Relaxed crystal structures

Rb2Mn3O4 (C2/c), relaxed in r2SCAN:
{"group": "C2/c", "cell": {"a": 15.177, "b": 6.679, "c": 5.648, "beta": 96.38}, "sites": [["Rb", "8f", 0.1137, 0.1286, 0.5372], ["Mn", "4e", 0, 0.4959, 0.25], ["Mn", "8f", 0.1933, 0.3931, 0.0913], ["O", "8f", 0.0627, 0.3269, 0.0214], ["O", "8f", 0.2472, 0.3753, 0.7811]]}

RbMnAs (P4/nmm), relaxed in r2SCAN:
{"group": "P4/nmm", "origin": 2, "cell": {"a": 4.412, "c": 8.27}, "sites": [["Mn", "2a", 0.75, 0.25, 0], ["As", "2c", 0.25, 0.25, 0.1698], ["Rb", "2c", 0.25, 0.25, 0.6495]]}

RbMn2AsTe (I4mm), relaxed in r2SCAN:
{"group": "I4mm", "cell": {"a": 4.304, "c": 15.078}, "sites": [["Rb", "2a", 0, 0, 0], ["Mn", "4b", 0, 0.5, 0.2265], ["As", "2a", 0, 0, 0.6366], ["Te", "2a", 0, 0, 0.3419]]}

RbMn2AsO (I4mm), relaxed in r2SCAN:
{"group": "I4mm", "cell": {"a": 3.922, "c": 13.56}, "sites": [["Rb", "2a", 0, 0, 0], ["Mn", "4b", 0, 0.5, 0.2349], ["O", "2a", 0, 0, 0.6734], ["As", "2a", 0, 0, 0.3486]]}

RbMn2P2H (I4mm), relaxed in r2SCAN:
{"group": "I4mm", "cell": {"a": 4.142, "c": 13.499}, "sites": [["Rb", "2a", 0, 0, 0], ["Mn", "4b", 0, 0.5, 0.2436], ["P", "2a", 0, 0, 0.649], ["P", "2a", 0, 0, 0.3363], ["H", "2a", 0, 0, 0.4439]]}

RbMn2As2H (I4mm), relaxed in r2SCAN:
{"group": "I4mm", "cell": {"a": 4.295, "c": 13.767}, "sites": [["Rb", "2a", 0, 0, 0], ["Mn", "4b", 0, 0.5, 0.2445], ["As", "2a", 0, 0, 0.6452], ["As", "2a", 0, 0, 0.3425], ["H", "2a", 0, 0, 0.4561]]}

RbMn2P2H (Cmcm), relaxed in r2SCAN:
{"group": "Cmcm", "cell": {"a": 5.884, "b": 13.57, "c": 5.845}, "sites": [["Rb", "4c", 0, 0.2504, 0.25], ["Mn", "8e", 0.2397, 0, 0], ["P", "4c", 0, 0.9035, 0.25], ["P", "4c", 0, 0.588, 0.25], ["H", "4c", 0, 0.6946, 0.25]]}

RbMnP (P4/nmm), relaxed in r2SCAN:
{"group": "P4/nmm", "origin": 2, "cell": {"a": 4.256, "c": 8.217}, "sites": [["Mn", "2a", 0.75, 0.25, 0], ["P", "2c", 0.25, 0.25, 0.1608], ["Rb", "2c", 0.25, 0.25, 0.6509]]}

RbMn2P2H (C2/m), relaxed in r2SCAN:
{"group": "C2/m", "cell": {"a": 14.136, "b": 4.157, "c": 8.277, "beta": 107.06}, "sites": [["Rb", "2b", 0, 0.5, 0], ["Rb", "2d", 0, 0.5, 0.5], ["Mn", "4i", 0.2537, 0, 0.1195], ["Mn", "4i", 0.2476, 0, 0.632], ["P", "4i", 0.1522, 0, 0.8265], ["P", "4i", 0.1624, 0, 0.3311], ["H", "4i", 0.0551, 0, 0.2776]]}
